Relaxed point defects in Ge2Li4MgSe7 (Cc)

Each is one defect in a periodic cell, named by the atoms that it adds and removes. Nearby atoms may have rearranged, and its site needn't be the most stable one. Unless it was free, the lattice is the bulk crystal's, which may come from another functional.

One Se vacancy (Ge8Li16Mg4Se27, charge +2), loosely relaxed in r2SCAN+rVV10:
55
Lattice="-8.902 3.5113 -0.0121 0.8182 0 -10.6289 -8.902 -10.5339 -0.0121" pbc="T T T"
Se -13.836 -8.112 -10.308
Ge -13.213 -5.904 -9.972
Ge -4.225 -1.601 -9.918
Se -9.934 -2.236 -9.666
Se -9.923 -9.284 -9.649
Mg -9.539 -4.775 -9.162
Mg -0.501 -1.212 -9.201
Se -15.164 -4.752 -9.078
Se -6.342 -1.281 -9.03
Se -11.707 -5.618 -8.173
Se -2.764 -2.098 -8.25
Li -5.69 1.281 -8.217
Li -5.765 -6.032 -8.002
Li -11 -7.984 -7.658
Li -10.92 -1.004 -7.619
Se -7.721 -4.669 -7.321
Se -7.723 2.329 -7.298
Li -15.897 -5.866 -6.824
Li -7.007 -2.376 -6.663
Se -12.734 -2.336 -6.497
Se -3.897 1.138 -6.543
Se -8.992 -8.014 -6.036
Se -8.974 -0.973 -5.991
Li -3.403 -1.206 -5.916
Li -12.226 -4.739 -5.844
Ge -8.366 -5.859 -5.411
Ge -8.43 1.227 -5.368
Se -14.195 -5.992 -5.02
Se -5.291 -2.468 -4.93
Ge -13.604 -8.208 -4.737
Ge -4.682 -4.681 -4.657
Se -1.396 -1.267 -4.402
Se -10.152 -4.794 -4.273
Mg -9.896 -9.288 -3.999
Mg -9.922 -2.206 -3.955
Se -6.563 -5.972 -3.79
Se -6.645 1.194 -3.75
Se -12.053 -8.464 -2.973
Li -6.21 -1.211 -3.002
Li -15.022 -4.932 -2.939
Se -12.054 -1.316 -2.868
Li -2.416 -2.464 -2.363
Li -11.367 -6.13 -2.29
Li -8.279 -4.807 -2.308
Se -8.24 -9.364 -1.998
Se -8.17 -2.319 -1.996
Li -7.395 2.366 -1.541
Se -4.36 -0.997 -1.312
Se -13.256 -4.803 -1.227
Li -12.524 -2.542 -0.779
Se -9.411 1.024 -0.657
Li -3.724 1.444 -0.642
Se -9.446 -6.053 -0.533
Ge -8.958 -1.194 -0.129
Ge -8.893 -8.274 -0.046

One Se vacancy (Ge8Li16Mg4Se27, charge -2), relaxed in r2SCAN+rVV10:
55
Lattice="-8.902 3.5113 -0.0121 0.8182 0 -10.6289 -8.902 -10.5339 -0.0121" pbc="T T T"
Ge -8.152 -1.145 -10.628
Se -13.818 -8.148 -10.328
Ge -4.427 -2.697 -10.19
Ge -13.179 -5.968 -9.907
Se -10.184 -2.097 -9.877
Se -9.909 -9.242 -9.703
Mg -9.828 -4.664 -9.558
Mg -0.809 -1.26 -9.189
Se -15.122 -4.706 -9.083
Se -6.312 -1.235 -9.101
Li -5.735 1.145 -8.293
Se -2.931 -2.221 -8.237
Se -11.68 -5.722 -8.125
Li -5.959 -5.855 -7.989
Se -8.008 -4.595 -7.807
Li -11.073 -1.032 -7.562
Li -10.836 -8.056 -7.534
Se -7.794 2.271 -7.393
Li -7.074 -2.471 -6.983
Li -15.994 -5.902 -6.84
Se -3.932 1.108 -6.556
Se -13.009 -2.352 -6.355
Se -8.89 -7.94 -5.982
Li -3.538 -1.346 -5.953
Se -8.993 -1.01 -6.007
Li -12.266 -4.699 -5.869
Ge -8.102 -5.585 -5.448
Ge -8.474 1.202 -5.424
Se -14.236 -6.022 -5.024
Se -5.538 -2.569 -4.954
Ge -13.599 -8.233 -4.738
Se -1.392 -1.176 -4.458
Se -10.259 -4.719 -4.42
Ge -4.7 -4.681 -4.385
Mg -9.785 -9.199 -4.027
Mg -9.829 -2.305 -3.929
Se -6.66 1.158 -3.774
Se -12.011 -8.43 -2.985
Se -6.116 -5.867 -2.909
Li -14.803 -4.855 -2.854
Li -6.015 -1.255 -2.896
Se -11.739 -1.008 -2.948
Li -11.256 -6.063 -2.533
Li -2.366 -2.189 -2.281
Se -8.109 -9.368 -2.001
Se -8.161 -2.223 -1.936
Li -7.409 2.315 -1.529
Li -7.514 -4.557 -1.43
Li -12.963 -2.259 -1.172
Se -13.003 -4.85 -1.054
Se -4.311 -1.114 -1.133
Se -9.39 -6.075 -0.742
Li -3.765 1.249 -0.688
Se -9.394 1.104 -0.566
Ge -8.848 -8.254 -0.075

One Se vacancy (Ge8Li16Mg4Se27, charge +1, atomic moments summing to 0.6 μB), relaxed in r2SCAN+rVV10:
55
Lattice="-8.902 3.5113 -0.0121 0.8182 0 -10.6289 -8.902 -10.5339 -0.0121" pbc="T T T"
Se -13.843 -8.087 -10.33
Ge -4.257 -2.246 -10.081
Ge -13.224 -5.89 -9.977
Se -9.914 -9.274 -9.653
Se -9.955 -2.208 -9.658
Mg -9.585 -4.727 -9.179
Mg -0.576 -1.245 -9.194
Se -15.167 -4.73 -9.058
Se -6.266 -1.229 -9.06
Se -11.709 -5.657 -8.173
Se -2.775 -2.092 -8.23
Li -5.633 1.221 -8.245
Li -5.774 -5.958 -8.076
Li -10.996 -8.017 -7.647
Li -10.906 -0.909 -7.592
Se -7.76 -4.676 -7.336
Se -7.703 2.282 -7.327
Li -15.928 -5.898 -6.832
Li -7.024 -2.332 -6.827
Se -12.754 -2.325 -6.549
Se -3.884 1.134 -6.489
Se -9.011 -8.019 -6.004
Li -12.248 -4.714 -5.868
Li -3.408 -1.255 -5.928
Se -8.971 -0.981 -5.949
Ge -8.394 -5.849 -5.413
Ge -8.415 1.225 -5.369
Se -14.215 -5.982 -5.026
Se -5.365 -2.478 -5
Ge -13.598 -8.192 -4.698
Ge -4.689 -4.664 -4.709
Se -1.384 -1.261 -4.396
Se -10.17 -4.759 -4.279
Mg -9.938 -9.282 -3.962
Mg -9.881 -2.177 -3.89
Se -6.572 -5.955 -3.816
Se -6.633 1.192 -3.732
Li -6.082 -1.242 -2.954
Se -12.052 -8.377 -2.916
Li -14.996 -4.896 -2.939
Se -12.071 -1.305 -2.907
Li -11.347 -6.053 -2.253
Li -8.246 -4.762 -2.307
Li -2.43 -2.444 -2.343
Se -8.224 -9.325 -2.003
Se -8.138 -2.29 -1.962
Li -7.447 2.365 -1.53
Se -4.277 -1.048 -1.274
Se -13.248 -4.724 -1.193
Li -12.568 -2.42 -0.754
Se -9.417 1.003 -0.632
Li -3.768 1.329 -0.623
Se -9.402 -6.015 -0.516
Ge -8.891 -8.258 -0.04
Ge -8.892 -1.195 -0.031

One Li vacancy (Ge8Li15Mg4Se28, charge -1), loosely relaxed in r2SCAN+rVV10:
55
Lattice="-8.902 3.5113 -0.0121 0.8182 0 -10.6289 -8.902 -10.5339 -0.0121" pbc="T T T"
Se -13.812 -8.032 -10.355
Se -4.943 -4.561 -10.317
Ge -13.155 -5.817 -10.032
Ge -4.317 -2.35 -9.999
Se -9.904 -9.24 -9.652
Se -9.912 -2.271 -9.668
Mg -9.541 -4.798 -9.17
Mg -0.611 -1.22 -9.171
Se -6.239 -8.178 -9.104
Se -6.258 -1.173 -9.07
Li -5.653 1.309 -8.271
Li -5.551 -5.783 -8.189
Se -11.766 -5.506 -8.169
Se -2.763 -2.197 -8.216
Li -10.992 -7.884 -7.571
Li -11.057 -1.083 -7.589
Se -7.686 -4.784 -7.347
Se -7.744 2.323 -7.285
Li -7.067 -2.395 -6.861
Li -15.81 -5.844 -6.806
Se -3.895 1.147 -6.513
Se -12.795 -2.518 -6.356
Se -8.929 -8.041 -5.966
Li -3.417 -1.246 -5.966
Se -9.018 -1.004 -5.956
Ge -8.437 -5.808 -5.36
Ge -8.456 1.195 -5.353
Se -14.018 -5.945 -5.085
Se -5.363 -2.483 -5.033
Ge -13.597 -8.156 -4.713
Ge -4.719 -4.694 -4.665
Se -10.382 -4.812 -4.608
Se -1.415 -1.263 -4.376
Mg -9.926 -9.274 -3.957
Mg -10.041 -2.348 -3.986
Se -6.673 -5.827 -3.688
Se -6.653 1.18 -3.739
Li -14.988 -4.83 -3.063
Li -6.121 -1.298 -2.962
Se -12.064 -8.416 -2.911
Se -12.064 -1.281 -2.882
Li -11.397 -5.986 -2.491
Li -2.448 -2.459 -2.298
Se -8.198 -9.32 -2.014
Se -8.245 -2.309 -2.037
Li -7.5 -4.664 -1.495
Li -7.443 2.37 -1.524
Se -13.239 -4.659 -1.274
Se -4.351 -1.149 -1.195
Li -12.708 -2.29 -0.667
Se -9.495 -6.015 -0.649
Se -9.415 1.01 -0.596
Li -3.791 1.246 -0.624
Ge -8.877 -8.206 -0.063
Ge -8.9 -1.226 -0.063

One Mg vacancy (Ge8Li16Mg3Se28, charge -2), loosely relaxed in r2SCAN+rVV10:
55
Lattice="-8.902 3.5113 -0.0121 0.8182 0 -10.6289 -8.902 -10.5339 -0.0121" pbc="T T T"
Se -4.865 -4.578 -10.366
Se -13.786 -8.004 -10.299
Ge -13.148 -5.76 -9.97
Ge -4.301 -2.364 -10.008
Se -9.747 -2.487 -9.678
Se -9.889 -9.277 -9.645
Mg -0.62 -1.24 -9.226
Se -6.257 -8.174 -9.055
Se -6.208 -1.176 -9.057
Se -11.5 -5.401 -8.399
Li -5.898 -5.647 -8.266
Li -5.621 1.274 -8.271
Se -2.731 -2.249 -8.225
Li -10.969 -1.186 -7.788
Li -10.891 -7.77 -7.713
Se -8.049 -4.705 -7.335
Se -7.751 2.258 -7.324
Li -15.978 -5.858 -6.902
Li -7.08 -2.46 -6.891
Se -12.94 -2.382 -6.532
Se -3.828 1.217 -6.526
Li -12.226 -4.796 -6.09
Li -3.419 -1.234 -6.016
Se -9.025 -1.029 -5.956
Se -8.996 -8.01 -5.899
Ge -8.445 -5.763 -5.352
Ge -8.468 1.175 -5.375
Se -14.225 -5.975 -5.099
Se -5.36 -2.487 -5.044
Ge -13.604 -8.17 -4.72
Ge -4.746 -4.705 -4.666
Se -1.426 -1.273 -4.394
Se -10.349 -4.824 -4.297
Mg -9.941 -9.279 -3.909
Mg -9.926 -2.324 -3.9
Se -6.644 1.173 -3.755
Se -6.671 -5.829 -3.664
Li -15.096 -4.833 -3.026
Li -6.054 -1.293 -2.96
Se -12.087 -8.35 -2.907
Se -12.05 -1.322 -2.926
Li -2.433 -2.489 -2.296
Li -11.316 -5.976 -2.148
Se -8.238 -9.387 -1.986
Se -8.142 -2.273 -2.021
Li -7.396 2.355 -1.469
Li -7.583 -4.694 -1.426
Se -13.352 -4.661 -1.308
Se -4.302 -1.139 -1.188
Li -12.575 -2.375 -0.606
Se -9.386 1.002 -0.62
Li -3.784 1.264 -0.595
Se -9.475 -5.998 -0.418
Ge -8.881 -8.163 -0.06
Ge -8.915 -1.249 -0.034

One Mg vacancy (Ge8Li16Mg3Se28, charge -1, atomic moments summing to 0.6 μB), loosely relaxed in r2SCAN+rVV10:
55
Lattice="-8.902 3.5113 -0.0121 0.8182 0 -10.6289 -8.902 -10.5339 -0.0121" pbc="T T T"
Ge -8.095 -8.19 -10.63
Se -4.848 -4.589 -10.368
Se -13.823 -8.008 -10.32
Ge -13.181 -5.782 -10.045
Ge -4.285 -2.367 -10.004
Se -9.702 -2.478 -9.674
Se -9.909 -9.29 -9.607
Mg -0.614 -1.273 -9.213
Se -6.186 -1.176 -9.051
Se -6.24 -8.146 -9.046
Se -11.481 -5.473 -8.447
Li -5.896 -5.612 -8.3
Li -5.611 1.27 -8.257
Se -2.729 -2.265 -8.214
Li -10.972 -1.189 -7.763
Li -10.894 -7.839 -7.651
Se -8.108 -4.71 -7.355
Se -7.737 2.259 -7.325
Li -15.973 -5.869 -6.893
Li -7.087 -2.456 -6.901
Se -12.976 -2.386 -6.551
Se -3.824 1.192 -6.513
Li -12.179 -4.75 -6.052
Li -3.412 -1.255 -6.004
Se -9.021 -1.028 -5.961
Se -8.983 -8.015 -5.89
Ge -8.466 1.177 -5.381
Ge -8.441 -5.774 -5.343
Se -14.179 -5.971 -5.137
Se -5.368 -2.501 -5.051
Ge -13.61 -8.179 -4.721
Ge -4.738 -4.705 -4.664
Se -1.421 -1.28 -4.384
Se -10.32 -4.803 -4.276
Mg -9.983 -9.285 -3.925
Mg -9.884 -2.29 -3.884
Se -6.648 1.187 -3.754
Se -6.673 -5.821 -3.659
Li -15.099 -4.82 -3.075
Li -6.015 -1.273 -2.961
Se -12.108 -8.359 -2.897
Se -12.045 -1.342 -2.931
Li -2.425 -2.507 -2.301
Li -11.411 -5.996 -2.204
Se -8.265 -9.296 -1.98
Se -8.103 -2.261 -2.013
Li -7.429 2.395 -1.505
Li -7.573 -4.657 -1.399
Se -13.36 -4.633 -1.33
Se -4.271 -1.151 -1.179
Li -12.545 -2.366 -0.613
Se -9.38 1.002 -0.622
Li -3.8 1.252 -0.589
Se -9.582 -5.99 -0.387
Ge -8.869 -1.233 -0.033

One Ge vacancy (Ge7Li16Mg4Se28, charge -4), loosely relaxed in r2SCAN+rVV10:
55
Lattice="-8.902 3.5113 -0.0121 0.8182 0 -10.6289 -8.902 -10.5339 -0.0121" pbc="T T T"
Ge -7.964 -8.206 -10.63
Se -13.889 -8.166 -10.365
Se -4.957 -4.512 -10.099
Ge -13.184 -5.963 -9.989
Ge -4.324 -2.286 -10.013
Se -9.848 -9.363 -9.774
Se -9.77 -2.191 -9.559
Mg -0.499 -1.335 -9.289
Mg -9.533 -4.697 -9.105
Se -6.25 -1.157 -9.051
Se -15.056 -4.671 -9.016
Se -11.552 -6.026 -8.276
Se -2.72 -1.97 -8.256
Li -5.699 1.228 -8.229
Li -10.878 -0.836 -7.702
Li -10.787 -8.271 -7.617
Li -5.346 -5.047 -7.545
Se -7.736 2.361 -7.301
Se -7.828 -4.73 -7.208
Se -12.241 -2.638 -6.854
Li -15.889 -5.817 -6.802
Li -7.047 -2.319 -6.654
Se -3.918 1.266 -6.493
Li -12.138 -4.922 -6.103
Li -3.472 -1.134 -5.965
Se -8.965 -8.084 -5.913
Se -9.044 -0.909 -5.908
Ge -8.499 1.271 -5.335
Ge -8.383 -5.844 -5.16
Se -5.269 -2.335 -5.079
Se -14.181 -5.894 -4.976
Mg -10.999 -2.312 -4.708
Ge -13.605 -8.12 -4.648
Se -10.352 -4.873 -4.295
Se -1.449 -1.233 -4.32
Mg -9.884 -9.283 -3.882
Se -6.477 -5.767 -3.854
Se -6.68 1.3 -3.698
Li -3.775 -2.96 -3.262
Li -6.249 -1.275 -3.16
Se -12.03 -8.332 -2.866
Li -14.89 -4.504 -2.934
Se -12.214 -1.735 -2.695
Li -11.288 -5.927 -2.212
Se -8.224 -2.382 -2.083
Se -8.08 -9.248 -1.994
Li -7.208 -4.672 -1.636
Li -7.562 2.379 -1.504
Se -4.387 -1.233 -1.31
Se -13.178 -4.638 -1.083
Se -9.474 0.942 -0.74
Li -3.842 1.119 -0.688
Se -9.308 -5.976 -0.521
Li -12.62 -2.2 -0.406
Ge -8.817 -1.255 -0.183

One interstitial Se atom (Ge8Li16Mg4Se29, charge -2), loosely relaxed in r2SCAN+rVV10:
57
Lattice="-8.902 3.5113 -0.0121 0.8182 0 -10.6289 -8.902 -10.5339 -0.0121" pbc="T T T"
Se -13.734 -8.148 -10.401
Se -5.064 -4.542 -10.311
Ge -13.207 -5.917 -10.07
Ge -4.398 -2.335 -9.92
Se -9.944 -9.275 -9.824
Se -9.933 -2.277 -9.812
Mg -9.512 -4.757 -9.286
Mg -0.674 -1.26 -9.221
Se -15.152 -4.756 -9.116
Se -6.319 -1.141 -9.009
Li -5.656 -5.869 -8.321
Se -11.65 -5.698 -8.29
Se -2.816 -2.201 -8.17
Li -5.655 1.342 -8.235
Li -10.974 -8.075 -7.718
Li -10.9 -1.066 -7.612
Se -7.734 -4.866 -7.422
Se -7.793 2.229 -7.441
Li -16.014 -5.969 -7.022
Li -6.985 -2.537 -6.922
Se -12.826 -2.443 -6.601
Se -3.876 1.151 -6.506
Se -8.908 -1.231 -6.189
Se -9.047 -8.056 -5.995
Li -12.292 -4.804 -6.006
Li -3.369 -1.278 -5.802
Ge -8.488 -5.861 -5.436
Se -14.3 -5.989 -5.185
Se -5.378 -2.633 -5.058
Ge -8.393 2.455 -5.053
Se -10.079 0.712 -4.845
Ge -13.572 -8.161 -4.682
Ge -4.727 -4.817 -4.738
Se -10.28 -4.732 -4.456
Mg -9.832 -2.178 -4.098
Mg -9.964 -9.254 -3.879
Se -6.695 -5.939 -3.794
Se -6.543 1.178 -3.788
Se -2.389 -0.795 -3.576
Li -14.945 -4.855 -3.065
Se -12.124 -1.686 -2.958
Li -5.992 -1.277 -3.024
Se -11.99 -7.965 -2.937
Li -11.302 -5.701 -2.33
Li -2.53 -2.813 -2.204
Se -8.155 -2.255 -2.063
Se -8.116 -9.354 -2.042
Li -7.441 -4.631 -1.623
Li -7.378 2.275 -1.582
Se -13.294 -4.604 -1.209
Se -4.334 -1.311 -1.157
Li -3.744 1.161 -0.941
Se -9.368 -6.029 -0.671
Se -9.436 1.001 -0.674
Li -12.831 -2.213 -0.615
Ge -8.857 -8.267 -0.118
Ge -8.867 -1.194 -0.09

One interstitial Se atom (Ge8Li16Mg4Se29, charge -1, atomic moments summing to 0.6 μB), loosely relaxed in r2SCAN+rVV10:
57
Lattice="-8.902 3.5113 -0.0121 0.8182 0 -10.6289 -8.902 -10.5339 -0.0121" pbc="T T T"
Se -13.739 -8.116 -10.427
Se -5.017 -4.551 -10.321
Ge -13.18 -5.898 -10.088
Ge -4.406 -2.339 -9.943
Se -9.918 -9.26 -9.784
Se -9.935 -2.242 -9.69
Mg -9.507 -4.756 -9.289
Mg -0.648 -1.237 -9.231
Se -15.105 -4.705 -9.14
Se -6.313 -1.13 -9.026
Li -5.625 -5.81 -8.288
Se -11.652 -5.677 -8.288
Li -5.566 1.321 -8.291
Se -2.818 -2.169 -8.206
Li -10.93 -8.032 -7.696
Li -10.868 -1.022 -7.537
Se -7.705 2.191 -7.512
Se -7.728 -4.808 -7.411
Li -15.925 -5.982 -7.098
Li -7.014 -2.467 -6.931
Se -12.793 -2.415 -6.554
Se -3.849 1.186 -6.519
Se -8.961 -8.076 -6.04
Li -12.345 -4.817 -6.022
Se -8.933 -1.224 -5.941
Li -3.535 -1.223 -5.907
Ge -8.449 -5.875 -5.456
Ge -8.299 2.534 -5.174
Se -14.324 -6.014 -5.138
Se -10.169 0.913 -5.104
Se -5.429 -2.608 -5.045
Ge -13.601 -8.191 -4.687
Ge -4.741 -4.782 -4.717
Se -10.331 -4.896 -4.462
Mg -9.954 -2.399 -4.014
Mg -9.857 -9.258 -3.931
Se -6.69 -5.934 -3.783
Se -6.605 1.159 -3.838
Se -2.327 -0.841 -3.661
Li -14.942 -4.844 -3.028
Li -6.137 -1.309 -3.011
Se -11.997 -8.168 -2.947
Se -12.117 -1.554 -2.936
Li -11.3 -5.887 -2.31
Li -2.637 -2.751 -2.083
Se -8.112 -9.366 -2.028
Se -8.237 -2.319 -2.015
Li -7.422 -4.656 -1.598
Li -7.376 2.263 -1.596
Se -13.216 -4.632 -1.24
Se -4.43 -1.253 -1.178
Li -3.749 1.163 -0.83
Se -9.363 -6.035 -0.672
Se -9.443 0.998 -0.682
Li -12.772 -2.253 -0.598
Ge -8.837 -8.258 -0.105
Ge -8.901 -1.2 -0.066

One interstitial Mg atom (Ge8Li16Mg5Se28, charge +2), loosely relaxed in r2SCAN+rVV10:
57
Lattice="-8.902 3.5113 -0.0121 0.8182 0 -10.6289 -8.902 -10.5339 -0.0121" pbc="T T T"
Ge -8.03 -1.198 -10.559
Se -13.828 -8.006 -10.27
Se -4.858 -4.454 -10.267
Mg -9.995 -4.814 -10.007
Ge -4.308 -2.213 -10.009
Ge -13.276 -5.802 -9.915
Se -9.879 -9.215 -9.717
Se -9.954 -2.244 -9.534
Mg -0.58 -1.192 -9.272
Se -6.28 -8.1 -9.053
Se -6.24 -1.107 -8.98
Li -5.763 -5.626 -8.315
Se -11.609 -5.627 -8.175
Se -2.783 -1.889 -8.236
Li -5.651 1.327 -8.204
Li -11.191 -0.708 -7.721
Li -10.943 -8.048 -7.635
Se -7.967 -4.7 -7.434
Se -7.778 2.27 -7.332
Mg -10.243 -3.41 -7.008
Li -15.982 -5.892 -6.869
Li -6.987 -2.397 -6.848
Se -12.802 -2.432 -6.616
Se -3.89 1.142 -6.501
Se -9.03 -8.037 -5.933
Li -12.556 -4.911 -5.904
Li -3.392 -1.215 -5.894
Se -9.035 -1.068 -5.942
Ge -8.408 -5.86 -5.423
Ge -8.458 1.204 -5.377
Se -5.309 -2.549 -5.037
Se -14.406 -6.108 -4.928
Ge -13.633 -8.288 -4.676
Ge -4.657 -4.731 -4.702
Se -10.285 -4.632 -4.57
Se -1.397 -1.311 -4.337
Mg -9.875 -9.33 -3.862
Se -6.596 -5.909 -3.812
Mg -9.811 -2.16 -3.764
Se -6.665 1.018 -3.764
Se -12.061 -8.407 -2.917
Li -14.861 -4.823 -2.859
Se -12.063 -1.418 -2.915
Li -6.145 -1.428 -2.931
Li -11.396 -6.04 -2.524
Li -2.557 -2.517 -2.317
Se -8.063 -9.414 -1.998
Se -8.218 -2.434 -1.819
Li -7.258 -4.732 -1.518
Li -7.409 2.244 -1.522
Se -4.371 -1.071 -1.237
Se -13.057 -4.644 -1.057
Se -9.304 -6.088 -0.931
Se -9.462 0.933 -0.651
Li -12.701 -2.165 -0.607
Li -3.806 1.302 -0.627
Ge -8.849 -8.257 -0.133

One interstitial Mg atom (Ge8Li16Mg5Se28, charge +1, atomic moments summing to 0.6 μB), relaxed in r2SCAN+rVV10:
57
Lattice="-8.902 3.5113 -0.0121 0.8182 0 -10.6289 -8.902 -10.5339 -0.0121" pbc="T T T"
Ge -8.074 -1.199 -10.556
Se -13.828 -7.999 -10.278
Se -4.847 -4.477 -10.259
Ge -4.322 -2.239 -10.006
Ge -13.256 -5.794 -9.917
Mg -9.871 -4.801 -9.883
Se -9.883 -9.208 -9.723
Se -10.045 -2.164 -9.579
Mg -0.594 -1.178 -9.248
Se -6.274 -8.092 -9.076
Se -6.258 -1.124 -8.986
Li -5.798 -5.581 -8.275
Se -11.642 -5.632 -8.155
Se -2.803 -1.885 -8.223
Li -5.639 1.295 -8.229
Se -8.085 -4.648 -7.717
Li -10.92 -8.043 -7.605
Li -11.122 -0.675 -7.615
Se -7.762 2.229 -7.342
Mg -10.291 -3.435 -7.002
Li -16.018 -5.905 -6.887
Li -7.014 -2.488 -6.925
Se -12.811 -2.371 -6.581
Se -3.893 1.117 -6.51
Se -9.017 -8.04 -5.965
Li -12.611 -4.847 -5.887
Li -3.499 -1.263 -5.873
Se -9.008 -1.094 -5.934
Ge -8.309 -5.806 -5.458
Ge -8.466 1.181 -5.382
Se -5.415 -2.626 -5.024
Se -14.432 -6.133 -4.937
Ge -13.636 -8.3 -4.69
Ge -4.65 -4.773 -4.576
Se -10.366 -4.617 -4.599
Se -1.41 -1.291 -4.39
Mg -9.85 -9.305 -3.927
Mg -9.825 -2.234 -3.766
Se -6.671 1.013 -3.763
Se -6.414 -6.018 -3.586
Se -12.054 -8.431 -2.937
Li -6.15 -1.436 -2.936
Se -11.942 -1.236 -2.878
Li -14.806 -4.891 -2.817
Li -11.384 -6.045 -2.581
Li -2.474 -2.381 -2.281
Se -8.078 -9.425 -2.008
Se -8.217 -2.428 -1.808
Li -7.254 -4.744 -1.505
Li -7.388 2.25 -1.523
Se -4.392 -1.058 -1.221
Se -12.999 -4.677 -1.051
Se -9.331 -6.095 -0.963
Li -12.735 -2.179 -0.72
Se -9.42 0.975 -0.619
Li -3.805 1.318 -0.631
Ge -8.852 -8.245 -0.149

One interstitial Ge atom (Ge9Li16Mg4Se28, charge +4), loosely relaxed in r2SCAN+rVV10:
57
Lattice="-8.902 3.5113 -0.0121 0.8182 0 -10.6289 -8.902 -10.5339 -0.0121" pbc="T T T"
Se -13.907 -8.113 -10.429
Ge -12.017 -3.012 -10.369
Ge -13.581 -5.879 -10.22
Se -4.846 -4.833 -10.154
Ge -4.278 -2.383 -9.847
Se -10.075 -9.336 -9.673
Se -9.849 -2.329 -9.547
Mg -0.51 -1.244 -9.193
Se -6.479 -8.249 -9.125
Mg -9.398 -4.955 -9.084
Se -6.3 -1.376 -9.005
Se -12.007 -4.862 -8.626
Li -5.64 1.235 -8.262
Se -2.659 -2.287 -8.193
Li -5.793 -5.946 -7.99
Li -10.835 -8.26 -7.492
Li -11.028 -1.045 -7.305
Se -7.684 2.251 -7.323
Se -7.731 -4.603 -7.22
Li -15.828 -5.951 -6.783
Li -6.904 -2.318 -6.55
Se -3.91 1.156 -6.518
Se -12.867 -2.429 -6.339
Se -8.857 -7.984 -5.952
Li -3.244 -1.182 -6
Li -12.314 -4.814 -5.949
Se -8.96 -1.056 -5.893
Ge -8.389 1.164 -5.379
Ge -8.475 -5.76 -5.323
Se -14.153 -6.052 -4.923
Se -5.074 -2.49 -4.858
Ge -13.61 -8.292 -4.642
Ge -4.736 -4.766 -4.509
Se -10.371 -4.801 -4.399
Se -1.294 -1.254 -4.394
Mg -9.947 -9.271 -4.001
Mg -9.94 -2.314 -3.879
Se -6.626 1.073 -3.729
Se -6.755 -5.736 -3.632
Li -15.446 -4.694 -3.318
Li -3.055 -2.545 -3.207
Se -12.071 -8.5 -2.878
Li -6.164 -1.355 -2.922
Se -12.106 -1.584 -2.697
Li -11.455 -6.092 -2.47
Se -8.289 -9.37 -1.992
Se -8.166 -2.545 -1.95
Li -7.544 2.317 -1.674
Li -7.515 -4.917 -1.357
Se -13.493 -4.561 -1.424
Se -4.335 -1.4 -1.15
Li -11.84 -0.031 -0.689
Se -9.489 0.899 -0.703
Li -3.874 1.102 -0.682
Se -9.622 -6.059 -0.629
Ge -8.764 -1.231 -0.169
Ge -9.104 -8.287 -0.105

One interstitial Ge atom (Ge9Li16Mg4Se28, charge +2), loosely relaxed in r2SCAN+rVV10:
57
Lattice="-8.902 3.5113 -0.0121 0.8182 0 -10.6289 -8.902 -10.5339 -0.0121" pbc="T T T"
Se -4.86 -4.448 -10.304
Se -13.809 -8.018 -10.244
Mg -10.033 -4.783 -10.092
Ge -4.266 -2.222 -10.006
Ge -13.281 -5.81 -9.916
Se -9.856 -9.221 -9.704
Se -9.866 -2.229 -9.623
Mg -0.563 -1.205 -9.244
Se -6.265 -8.103 -9.025
Se -6.211 -1.104 -9.025
Li -5.717 -5.642 -8.361
Se -11.562 -5.674 -8.2
Se -2.751 -1.968 -8.218
Li -5.652 1.31 -8.185
Li -11.127 -0.802 -7.671
Li -10.866 -8.085 -7.593
Se -7.912 -4.738 -7.383
Se -7.749 2.317 -7.32
Ge -10.183 -3.468 -7.045
Li -7.005 -2.351 -6.879
Li -15.916 -5.875 -6.816
Se -12.91 -2.38 -6.564
Se -3.864 1.157 -6.507
Se -9.045 -1.005 -5.987
Se -8.978 -8.042 -5.885
Li -12.527 -4.84 -5.932
Li -3.377 -1.21 -5.901
Ge -8.427 1.241 -5.37
Ge -8.384 -5.868 -5.348
Se -5.34 -2.49 -5.044
Se -14.322 -6.077 -4.905
Ge -13.598 -8.278 -4.675
Ge -4.715 -4.671 -4.676
Se -10.284 -4.654 -4.523
Se -1.383 -1.295 -4.335
Mg -9.838 -9.338 -3.825
Mg -9.845 -2.121 -3.828
Se -6.633 1.054 -3.759
Se -6.616 -5.854 -3.719
Se -12.043 -8.444 -2.903
Li -14.862 -4.762 -2.868
Se -12.073 -1.372 -2.923
Li -6.081 -1.368 -2.936
Li -11.429 -6.086 -2.504
Li -2.509 -2.495 -2.308
Se -8.021 -9.411 -1.978
Se -8.172 -2.37 -1.929
Li -7.317 -4.66 -1.496
Li -7.369 2.247 -1.514
Se -4.323 -1.066 -1.223
Se -13.063 -4.643 -1.059
Se -9.308 -6.106 -0.932
Se -9.429 0.978 -0.655
Li -12.688 -2.151 -0.619
Li -3.788 1.299 -0.605
Ge -8.825 -8.266 -0.117
Ge -8.788 -1.171 -0.019
